Relaxed structures from a DFT study of a Ga dangling bond (backed by two As and one O) near the interface of Al2O3 on Ga-terminated GaAs(001)

They can include metastable forms and reference structures, such as a clean host or a free molecule. Learned potentials proposed many of the starting structures, and made any amorphous part.

A reaction's end (Al56As48Ga56H3O95, net moment 1 μB), relaxed in r2SCAN:
258
Lattice="11.3358 0 0 0 11.3358 0 -0.0466 0.1965 31.2178" pbc="T T T"
Ga 0.502 0.202 0.121
Ga 8.69 8.727 0.142
O 1.707 3.963 0.175
Ga 2.584 8.81 0.222
Ga 8.159 2.737 0.253
Ga 5.796 5.513 0.315
Ga 5.243 0.474 0.475
Ga 2.838 2.845 0.992
As 9.817 4.291 1.377
As 1.277 7.133 1.464
As 7.075 7.279 1.485
As 4.098 10.053 1.712
As 9.866 10.028 1.823
As 6.949 1.458 1.866
As 4.349 4.427 1.921
As 1.332 1.337 2.095
Ga 8.461 5.743 2.906
Ga 11.18 2.994 3.043
Ga 2.702 5.827 3.036
Ga 5.605 8.6 3.001
Ga 0.019 8.52 3.061
Ga 8.415 0.056 3.221
Ga 5.694 2.979 3.313
Ga 2.83 11.316 3.363
As 9.848 7.133 4.441
As 9.819 1.564 4.535
As 1.328 4.358 4.47
As 4.163 7.216 4.466
As 4.224 1.52 4.638
As 7.132 4.436 4.564
As 1.335 9.906 4.621
As 6.979 9.948 4.552
Ga 11.253 0.097 5.92
Ga 5.594 5.799 5.897
Ga 11.274 5.762 5.918
Ga 8.446 8.537 5.917
Ga 5.629 0.084 6.01
Ga 2.737 2.947 5.951
Ga 8.457 2.96 5.992
Ga 2.795 8.555 6.001
As 4.193 4.367 7.331
As 9.851 9.995 7.327
As 1.337 1.497 7.358
As 7.042 1.527 7.389
As 9.879 4.359 7.382
As 1.351 7.152 7.379
As 7.008 7.168 7.364
As 4.192 10.002 7.395
Ga 2.762 0.085 8.791
Ga 8.464 0.082 8.763
Ga 5.59 2.939 8.775
Ga 11.267 2.914 8.786
Ga 8.428 5.749 8.785
Ga 2.789 5.758 8.777
Ga 5.615 8.595 8.799
Ga 11.276 8.605 8.777
As 4.191 1.503 10.185
As 9.857 1.483 10.208
As 1.367 4.333 10.155
As 7.013 4.335 10.215
As 4.179 7.193 10.209
As 9.839 7.188 10.178
As 1.357 10.004 10.229
As 7.049 10.021 10.176
Ga 11.295 5.768 11.543
Ga 5.635 0.086 11.59
Ga 2.748 2.913 11.572
Ga 8.404 2.866 11.626
Ga 5.607 5.791 11.618
Ga 8.435 8.607 11.612
Ga 11.286 0.098 11.654
Ga 2.775 8.592 11.68
As 4.145 4.346 12.947
As 9.895 4.316 12.914
As 1.325 7.126 13.044
As 6.984 7.256 13.042
As 4.256 10.037 13.04
As 9.873 9.978 13.05
As 1.376 1.536 13.051
As 6.99 1.458 13.096
Ga 8.486 5.761 14.233
Ga 2.884 0.164 14.431
Ga 5.486 2.947 14.395
Ga 11.273 2.986 14.435
Ga 2.774 5.7 14.44
Ga 11.306 8.589 14.493
Ga 8.428 11.315 14.496
Ga 5.542 8.608 14.597
As 6.99 4.443 15.561
As 9.868 1.493 15.793
As 9.831 7.045 15.812
As 1.581 9.97 15.769
As 1.355 4.316 15.949
As 3.998 7.186 15.891
As 4.117 1.648 15.981
As 7.081 9.955 16.086
Ga 8.218 2.898 16.877
Ga 0.221 0.193 16.962
Ga 5.618 5.812 17.034
Ga 5.808 0.4 17.22
Ga 0.159 5.982 17.31
Ga 8.205 8.016 17.337
Ga 2.377 2.722 17.597
Ga 2.644 8.584 17.68
O 6.99 1.784 17.871
O 6.664 7.151 17.94
O 0.9 7.684 17.89
H 5.033 4.739 18.02
O 1.287 1.237 18.174
O 8.698 3.707 18.438
O 11.163 10.41 18.416
O 4.315 8.4 18.63
O 4.78 11.238 18.685
Al 11.101 8.704 18.802
O 11.247 5.094 18.912
O 9.425 8.005 18.851
O 2.823 3.888 18.99
O 2.316 9.979 19.207
Al 7.537 2.434 19.488
Al 5.816 7.621 19.528
Al 1.118 11.291 19.545
Al 10.023 3.88 19.661
Al 4.021 9.752 19.782
Al 5.201 0.792 20.108
O 6.384 3.78 20.068
Al 4.385 4.047 20.072
Al 1.379 4.757 20.11
O 4.919 6.059 20.197
O 6.915 0.76 20.305
O 9.131 2.307 20.287
O 0.338 3.172 20.322
O 1.883 6.602 20.269
O 7.338 6.914 20.393
O 6.071 9.312 20.418
Al 8.878 7.689 20.573
O -0.018 8.601 20.577
O 4.348 2.236 20.689
O 9.041 4.914 20.847
Al 7.227 5.201 20.797
O 10.896 11.284 20.763
O 1.859 0.886 20.981
Al 3.469 6.691 21.029
O 8.736 9.37 21.102
O 3.836 8.443 21.152
Al 7.329 10.504 21.191
O 4.276 11.018 21.183
Al 9.734 1.13 21.34
O 3.088 4.661 21.263
Al 0.576 7.076 21.399
Al 0.896 2.21 21.642
O 0.31 5.292 21.638
Al 10.405 9.803 21.581
Al 3.381 1.194 21.827
O 9.888 7.136 22.036
O 8.562 0.25 22.214
Al 5.016 9.278 22.244
Al 9.991 5.262 22.381
O 6.748 5.206 22.513
O 10.766 1.859 22.598
O 2.171 2.738 22.788
O 6.468 10.329 22.829
O 3.551 6.547 22.903
Al 2.986 4.485 23.023
O 1.055 7.682 23.008
O 6.035 7.872 23.028
O 6.666 2.112 23.259
O 9.016 3.857 23.299
Al 5.391 6.184 23.328
O 10.752 9.679 23.314
O 3.987 0.861 23.464
Al 7.224 3.797 23.5
O 4.627 4.359 23.63
O 3.717 9.404 23.596
Al 7.653 0.351 23.746
Al 10.646 7.622 23.819
Al 2.651 7.911 23.786
Al 9.838 2.459 23.986
O 10.636 5.824 24.013
Al 7.137 8.864 24.078
O 1.484 0.672 24.225
Al 5.334 1.626 24.29
O 2.022 4.441 24.538
O 8.25 10.192 24.549
Al 0.382 10.657 24.461
Al 3.08 10.895 24.46
Al 1.537 2.558 24.572
O 8.775 7.81 24.669
O 8.762 1.397 24.826
O 11.158 3.081 24.943
O 1.762 9.692 25.034
O 6.819 4.223 25.146
O 5.291 6.284 25.08
O 6.424 0.495 25.201
Al 5.008 4.45 25.425
Al 10.871 4.802 25.385
O 2.325 7.174 25.455
Al 9.477 9.389 25.499
O 4.705 2.643 25.56
O 11.017 8.168 25.566
O 6.116 8.963 25.613
O 10.607 10.785 25.811
O 3.99 11.391 25.937
Al 2.244 5.453 26.003
Al 1.336 8.446 26.23
O 2.027 2.275 26.301
O 9.394 5.132 26.319
Al 5.861 7.341 26.333
Al 7.796 1.155 26.407
Al 5.652 10.53 26.382
Al 8.968 7.096 26.488
Al 3.696 1.726 26.628
Al 7.606 4.576 26.702
O 3.742 4.862 26.658
O 0.627 5.225 26.725
O 7.344 6.505 26.805
O 7.92 2.788 27.026
O 8.867 8.908 27.086
Al 10.559 11.118 27.536
O 4.629 7.238 27.577
O 6.709 11.496 27.595
Al 0.871 2.338 27.703
O 9.096 0.709 27.794
O 6.045 4.533 27.787
O 2.088 8.964 27.766
O 4.846 9.831 27.855
O 0.714 0.584 28.017
O 10.67 3.17 27.974
O 9.951 6.918 27.984
Al 10.406 5.173 28.088
O 4.247 1.622 28.268
Al 4.503 5.554 28.262
Al 9.015 2.65 28.411
Al 3.761 8.525 28.405
O 11.009 9.708 28.475
O 8.629 4.516 28.739
Al 9.659 8.553 28.743
Al 4.767 11.297 28.803
O 1.956 2.97 28.915
Al 1.417 10.297 28.908
O 3.036 5.513 29.149
Al 7.674 11.459 29.205
Al 6.952 4.855 29.279
O 3.008 11.17 29.295
Al 2.928 1.623 29.583
O 0.111 5.358 29.569
Al 1.745 4.591 29.741
O 5.705 6.046 29.724
O 8.428 9.851 29.702
O 8.277 1.852 29.866
O 3.567 8.46 30.093
O 5.995 11.441 30.078
H 1.374 1.35 30.415
O 9.794 7.737 30.458
O 1.136 10.075 30.704
H 10.341 0.631 30.824
O 6.904 4.224 30.92
O 3.878 1.912 31.054
Ga 10.865 6.262 31.117

A reaction's end (Al56As48Ga56H3O95, net moment 1 μB), relaxed in HSE06:
258
Lattice="11.3358 0 0 0 11.3358 0 -0.0466 0.1965 31.2178" pbc="T T T"
Ga 8.653 8.688 0.146
O 1.773 4.116 0.213
Ga 2.599 8.781 0.22
Ga 8.154 2.747 0.26
Ga 5.79 5.494 0.316
Ga 0.121 11.194 0.264
Ga 5.255 0.47 0.48
Ga 2.856 2.907 0.969
As 9.777 4.318 1.407
As 1.255 7.139 1.471
As 7.048 7.267 1.479
As 9.866 10.038 1.746
As 4.091 10.055 1.701
As 1.312 1.34 1.889
As 6.952 1.459 1.873
As 4.365 4.438 1.957
Ga 8.442 5.765 2.933
Ga 11.201 2.971 2.986
Ga 2.685 5.835 3.04
Ga 5.598 8.608 3
Ga 11.293 8.525 3.05
Ga 8.433 0.041 3.199
Ga 2.77 0.023 3.284
Ga 5.696 2.966 3.336
As 9.836 1.561 4.504
As 1.317 4.344 4.452
As 9.842 7.129 4.458
As 4.154 7.226 4.461
As 6.985 9.954 4.536
As 4.195 1.508 4.613
As 7.127 4.438 4.574
As 1.313 9.928 4.575
Ga 11.25 0.1 5.911
Ga 2.728 2.946 5.94
Ga 11.262 5.746 5.911
Ga 5.581 5.804 5.899
Ga 8.437 8.539 5.919
Ga 5.614 0.075 5.988
Ga 8.468 2.953 5.977
Ga 2.776 8.58 5.973
As 4.181 4.366 7.325
As 9.845 10.001 7.322
As 1.331 1.498 7.356
As 7.034 1.524 7.367
As 9.876 4.349 7.386
As 1.342 7.159 7.356
As 7 7.17 7.366
As 4.181 10.004 7.387
Ga 2.757 0.086 8.788
Ga 8.455 0.086 8.756
Ga 5.587 2.94 8.763
Ga 11.262 2.91 8.791
Ga 8.422 5.745 8.781
Ga 2.779 5.767 8.767
Ga 5.603 8.596 8.797
Ga 11.27 8.605 8.767
As 4.188 1.506 10.182
As 9.85 1.481 10.211
As 1.363 4.337 10.154
As 7.007 4.333 10.214
As 4.171 7.193 10.21
As 9.835 7.188 10.175
As 1.351 10.003 10.226
As 7.042 10.023 10.175
Ga 11.29 5.771 11.544
Ga 5.631 0.091 11.591
Ga 2.747 2.918 11.573
Ga 8.398 2.866 11.629
Ga 5.603 5.791 11.62
Ga 8.431 8.606 11.61
Ga 11.282 0.096 11.654
Ga 2.767 8.592 11.68
As 9.891 4.317 12.92
As 4.143 4.348 12.956
As 6.981 7.255 13.047
As 4.25 10.038 13.04
As 1.374 1.536 13.055
As 6.986 1.461 13.104
As 1.321 7.128 13.052
As 9.872 9.975 13.052
Ga 8.485 5.762 14.244
Ga 2.882 0.164 14.438
Ga 5.483 2.949 14.407
Ga 11.273 2.989 14.438
Ga 2.772 5.704 14.449
Ga 11.302 8.589 14.501
Ga 8.429 11.315 14.493
Ga 5.541 8.614 14.595
As 6.989 4.444 15.581
As 9.868 1.492 15.796
As 9.831 7.047 15.827
As 1.578 9.967 15.781
As 3.996 7.198 15.899
As 4.116 1.646 15.994
As 1.355 4.317 15.959
As 7.083 9.957 16.082
Ga 8.219 2.891 16.895
Ga 0.222 0.197 16.976
Ga 5.617 5.828 17.048
Ga 5.816 0.399 17.229
Ga 0.16 5.982 17.328
Ga 8.201 8.028 17.346
Ga 2.379 2.723 17.607
Ga 2.643 8.586 17.689
O 6.995 1.778 17.891
O 0.9 7.685 17.907
H 5.026 4.757 18.044
O 6.661 7.168 17.955
O 1.291 1.237 18.185
O 11.17 10.414 18.432
O 8.708 3.686 18.46
O 4.311 8.395 18.648
O 4.798 11.226 18.695
Al 11.102 8.708 18.812
O 11.253 5.08 18.924
O 9.424 8.019 18.859
O 2.827 3.883 19.004
O 2.322 9.983 19.215
Al 7.548 2.437 19.501
Al 5.814 7.62 19.545
Al 1.122 11.292 19.552
Al 10.027 3.876 19.684
Al 4.022 9.749 19.791
Al 5.216 0.783 20.112
O 6.387 3.78 20.08
Al 4.384 4.043 20.08
Al 1.379 4.753 20.126
O 4.926 6.059 20.225
O 6.925 0.752 20.321
O 9.133 2.307 20.316
O 1.885 6.594 20.287
O 0.34 3.171 20.35
O 7.345 6.911 20.398
O 6.073 9.306 20.448
Al 8.883 7.693 20.579
O -0.02 8.595 20.587
O 4.356 2.227 20.688
Al 7.229 5.201 20.805
O 10.903 11.28 20.779
O 9.043 4.916 20.86
O 1.86 0.886 20.996
Al 3.47 6.69 21.041
O 8.74 9.371 21.112
O 3.838 8.441 21.163
Al 7.334 10.502 21.209
O 4.282 11.015 21.184
O 3.088 4.653 21.275
Al 9.741 1.124 21.354
Al 0.576 7.073 21.408
O 0.304 5.296 21.647
Al 10.407 9.798 21.592
Al 0.9 2.206 21.664
Al 3.39 1.184 21.818
O 9.891 7.14 22.046
O 8.57 0.243 22.229
Al 5.029 9.268 22.243
Al 9.991 5.268 22.388
O 6.76 5.205 22.522
O 10.771 1.846 22.618
O 2.169 2.737 22.811
O 6.476 10.325 22.845
O 3.552 6.551 22.912
Al 2.989 4.477 23.03
O 1.057 7.684 23.013
O 6.045 7.873 23.036
O 6.679 2.109 23.265
O 9.024 3.857 23.311
Al 5.396 6.185 23.322
O 10.755 9.685 23.325
O 3.991 0.852 23.454
Al 7.234 3.795 23.505
O 4.637 4.373 23.616
O 3.727 9.402 23.597
Al 7.666 0.35 23.758
Al 10.656 7.623 23.823
Al 2.654 7.917 23.787
Al 9.843 2.459 23.996
O 10.637 5.828 24.02
Al 7.141 8.869 24.085
O 1.495 0.679 24.264
Al 5.341 1.616 24.275
Al 3.086 10.892 24.448
Al 0.387 10.66 24.471
Al 1.54 2.565 24.6
O 2.033 4.434 24.551
O 8.252 10.192 24.569
O 8.783 7.814 24.679
O 8.766 1.397 24.839
O 11.164 3.085 24.947
O 1.771 9.689 25.015
O 5.312 6.282 25.073
O 6.428 0.498 25.209
O 6.824 4.209 25.153
Al 5.017 4.453 25.403
Al 10.876 4.803 25.388
O 4.682 2.646 25.513
O 2.328 7.181 25.462
Al 9.49 9.383 25.498
O 11.028 8.175 25.565
O 6.121 8.958 25.62
O 10.618 10.779 25.824
O 3.995 11.393 25.926
Al 2.249 5.459 26.006
Al 1.341 8.46 26.225
O 9.398 5.131 26.321
Al 5.868 7.333 26.33
Al 7.794 1.151 26.415
O 2.025 2.284 26.361
Al 5.654 10.526 26.369
Al 8.971 7.099 26.491
Al 3.705 1.723 26.592
O 3.76 4.866 26.629
Al 7.611 4.571 26.707
O 0.63 5.232 26.723
O 7.351 6.504 26.809
O 7.918 2.779 27.039
O 8.884 8.908 27.09
O 4.629 7.241 27.57
Al 10.536 11.086 27.551
O 6.687 11.491 27.606
O 9.076 0.685 27.796
Al 0.86 2.307 27.757
O 6.046 4.532 27.777
O 2.093 9.008 27.751
O 4.828 9.843 27.84
O 10.67 3.167 27.949
O 9.953 6.913 27.982
O 0.677 0.569 28.055
Al 10.403 5.171 28.076
O 4.342 1.668 28.21
Al 4.507 5.548 28.238
Al 9.016 2.656 28.419
Al 3.755 8.534 28.382
O 11.011 9.694 28.495
O 8.619 4.512 28.729
Al 9.661 8.542 28.753
Al 4.823 11.312 28.768
Al 1.424 10.338 28.912
O 1.876 2.858 29.086
O 3.009 5.432 29.058
Al 7.692 11.454 29.209
Al 6.941 4.853 29.271
O 3.013 11.288 29.282
Al 3.123 1.713 29.521
O 0.089 5.335 29.572
O 5.669 6.015 29.721
O 8.421 9.84 29.704
Al 1.724 4.599 29.758
O 8.31 1.84 29.878
O 3.562 8.47 30.062
O 6.006 11.454 30.075
O 9.776 7.72 30.456
H 10.858 2.31 30.587
H 10.942 3.052 30.68
O 1.186 10.069 30.683
O 6.899 4.219 30.904
O 3.925 1.964 31.044
Ga 10.848 6.254 31.13

A reaction's end (Al56As48Ga56H3O95, net moment 1 μB), relaxed in HSE06:
258
Lattice="11.3358 0 0 0 11.3358 0 -0.0466 0.1965 31.2178" pbc="T T T"
Ga 8.17 2.555 0.109
Ga 8.666 8.708 0.145
O 1.761 4.121 0.218
Ga 2.583 8.864 0.23
H 9.699 2.892 0.265
Ga 0.112 11.272 0.298
Ga 5.874 5.456 0.353
Ga 5.25 0.472 0.467
Ga 2.869 2.928 0.958
As 1.293 7.201 1.484
As 7.057 7.304 1.493
As 10.019 4.667 1.692
As 4.085 10.098 1.72
As 9.883 10.08 1.733
As 6.949 1.483 1.849
As 1.315 1.382 1.901
As 4.379 4.454 1.955
Ga 2.72 5.88 3.042
Ga 5.603 8.652 3.007
Ga 11.276 3.019 3.078
Ga 8.439 5.926 3.051
Ga 11.308 8.581 3.056
Ga 8.438 0.081 3.18
Ga 2.775 0.076 3.3
Ga 5.717 2.998 3.327
As 9.84 1.599 4.509
As 1.381 4.404 4.506
As 9.877 7.243 4.538
As 4.176 7.264 4.474
As 7.004 9.999 4.541
As 4.217 1.552 4.622
As 7.137 4.476 4.586
As 1.328 9.974 4.591
Ga 11.262 0.146 5.923
Ga 5.599 5.84 5.915
Ga 11.287 5.797 5.939
Ga 5.63 0.113 5.992
Ga 2.775 2.989 5.977
Ga 8.482 2.993 5.989
Ga 2.79 8.618 5.983
Ga 8.449 8.625 5.973
As 1.351 1.539 7.364
As 7.047 1.562 7.375
As 4.213 4.411 7.358
As 9.893 4.388 7.393
As 1.365 7.204 7.38
As 7.016 7.212 7.378
As 4.199 10.039 7.393
As 9.866 10.067 7.361
Ga 2.771 0.118 8.794
Ga 8.464 0.138 8.781
Ga 11.277 2.945 8.798
Ga 5.61 2.974 8.783
Ga 2.795 5.804 8.787
Ga 8.435 5.781 8.79
Ga 5.613 8.629 8.808
Ga 11.285 8.645 8.786
As 4.201 1.535 10.189
As 9.866 1.522 10.227
As 1.377 4.368 10.162
As 7.027 4.366 10.228
As 4.186 7.227 10.225
As 9.848 7.22 10.182
As 1.368 10.037 10.239
As 7.053 10.056 10.183
Ga 11.299 5.796 11.549
Ga 5.639 0.116 11.598
Ga 2.756 2.941 11.578
Ga 8.411 2.897 11.644
Ga 5.614 5.817 11.628
Ga 8.439 8.633 11.615
Ga 11.292 0.123 11.662
Ga 2.777 8.62 11.693
As 9.905 4.342 12.928
As 4.153 4.368 12.957
As 4.261 10.062 13.046
As 6.996 1.482 13.108
As 1.384 1.558 13.059
As 1.329 7.149 13.054
As 6.992 7.279 13.05
As 9.882 9.998 13.054
Ga 8.492 5.781 14.245
Ga 2.886 0.18 14.441
Ga 5.487 2.964 14.408
Ga 11.28 3.005 14.443
Ga 2.776 5.719 14.448
Ga 11.306 8.604 14.502
Ga 8.435 11.331 14.495
Ga 5.548 8.63 14.596
As 6.996 4.458 15.575
As 9.874 1.505 15.796
As 9.838 7.059 15.825
As 1.583 9.976 15.778
As 4.001 7.213 15.89
As 4.121 1.658 15.993
As 1.365 4.325 15.959
As 7.091 9.965 16.081
Ga 8.218 2.898 16.89
Ga 0.22 0.197 16.972
Ga 5.616 5.834 17.036
Ga 5.816 0.4 17.223
Ga 0.161 5.98 17.325
Ga 8.201 8.028 17.343
Ga 2.38 2.719 17.604
Ga 2.639 8.586 17.684
O 6.995 1.779 17.879
O 6.659 7.17 17.946
O 0.901 7.682 17.9
H 5.021 4.762 18.026
O 1.292 1.232 18.182
O 11.167 10.405 18.422
O 8.699 3.69 18.457
O 4.305 8.383 18.64
O 4.793 11.22 18.682
Al 11.099 8.7 18.806
O 11.247 5.075 18.918
O 9.423 8.003 18.851
O 2.825 3.878 18.999
O 2.32 9.975 19.208
Al 7.541 2.429 19.493
Al 5.806 7.607 19.537
Al 1.119 11.281 19.546
Al 10.022 3.869 19.676
Al 4.023 9.738 19.783
Al 5.208 0.776 20.102
O 6.377 3.768 20.072
Al 4.376 4.035 20.081
Al 1.374 4.742 20.12
O 4.913 6.043 20.217
O 6.918 0.741 20.305
O 9.13 2.292 20.299
O 0.335 3.16 20.336
O 1.877 6.583 20.281
O 7.336 6.894 20.389
O 6.065 9.292 20.429
Al 8.877 7.67 20.569
O -0.026 8.58 20.579
O 4.347 2.217 20.681
Al 7.219 5.186 20.801
O 10.897 11.262 20.769
O 9.034 4.902 20.855
O 1.85 0.877 20.989
Al 3.46 6.68 21.037
O 8.73 9.349 21.093
O 3.835 8.429 21.152
Al 7.326 10.482 21.186
O 4.276 11.005 21.171
Al 9.734 1.107 21.338
O 3.074 4.64 21.272
Al 0.567 7.057 21.402
O 0.297 5.279 21.64
Al 10.392 9.782 21.578
Al 0.89 2.198 21.655
Al 3.383 1.17 21.806
O 9.884 7.121 22.038
O 8.563 0.216 22.203
Al 5.022 9.25 22.239
Al 9.983 5.247 22.383
O 6.744 5.192 22.516
O 10.76 1.835 22.601
O 2.15 2.727 22.81
O 6.469 10.307 22.825
O 3.537 6.542 22.907
Al 2.968 4.467 23.028
O 1.048 7.662 23.009
O 6.033 7.853 23.029
O 6.664 2.103 23.247
O 9.011 3.842 23.303
Al 5.378 6.169 23.321
O 10.741 9.656 23.309
O 3.978 0.839 23.442
Al 7.22 3.784 23.501
O 4.616 4.361 23.609
O 3.723 9.387 23.588
Al 7.65 0.314 23.729
Al 10.648 7.596 23.812
Al 2.64 7.906 23.791
Al 9.83 2.441 23.98
O 10.63 5.803 24.013
Al 7.13 8.833 24.087
O 1.484 0.655 24.256
Al 5.331 1.603 24.257
Al 0.38 10.63 24.446
Al 3.074 10.876 24.433
Al 1.525 2.548 24.596
O 2.018 4.419 24.553
O 8.236 10.163 24.558
O 8.763 7.784 24.67
O 8.759 1.356 24.792
O 11.147 3.063 24.942
O 1.762 9.651 24.989
O 6.801 4.211 25.143
O 5.279 6.271 25.072
O 6.408 0.469 25.174
Al 4.997 4.437 25.393
Al 10.867 4.783 25.387
O 4.671 2.626 25.503
O 2.318 7.157 25.467
Al 9.476 9.349 25.483
O 11.012 8.136 25.557
O 6.102 8.928 25.617
O 10.617 10.73 25.797
O 3.975 11.373 25.912
Al 2.238 5.434 26.016
Al 1.321 8.437 26.215
O 9.386 5.113 26.312
Al 5.846 7.307 26.337
Al 7.793 1.101 26.365
O 2.014 2.273 26.355
Al 5.628 10.501 26.351
Al 8.951 7.064 26.489
Al 3.691 1.702 26.578
O 3.752 4.84 26.635
Al 7.595 4.538 26.708
O 0.617 5.2 26.73
O 7.328 6.474 26.808
O 7.903 2.741 26.961
O 8.873 8.877 27.076
Al 10.538 11.06 27.516
O 4.624 7.207 27.6
O 6.687 11.428 27.554
O 9.089 0.665 27.701
O 2.058 8.985 27.747
Al 0.844 2.276 27.752
O 6.037 4.49 27.798
O 4.779 9.815 27.816
O 0.689 0.531 28
O 10.651 3.126 27.973
O 9.913 6.88 27.999
Al 10.363 5.132 28.091
O 4.316 1.626 28.2
Al 8.984 2.569 28.345
Al 4.502 5.506 28.257
Al 3.717 8.501 28.375
O 10.986 9.683 28.498
O 8.598 4.45 28.678
Al 9.637 8.526 28.741
Al 4.733 11.255 28.776
Al 1.388 10.328 28.914
O 1.841 2.835 29.095
O 2.991 5.4 29.06
Al 7.604 11.377 29.155
Al 6.951 4.801 29.285
O 2.967 11.283 29.301
Al 3.107 1.712 29.516
O 0.064 5.328 29.585
O 8.124 1.733 29.708
O 8.384 9.802 29.68
Al 1.694 4.577 29.759
O 5.67 5.942 29.759
O 3.504 8.515 30.055
O 5.937 11.376 30.057
H 10.763 0.952 30.357
O 9.797 7.745 30.459
O 1.147 10.139 30.704
O 7.047 4.231 30.947
O 3.924 1.977 31.029
Ga 10.91 6.33 31.113
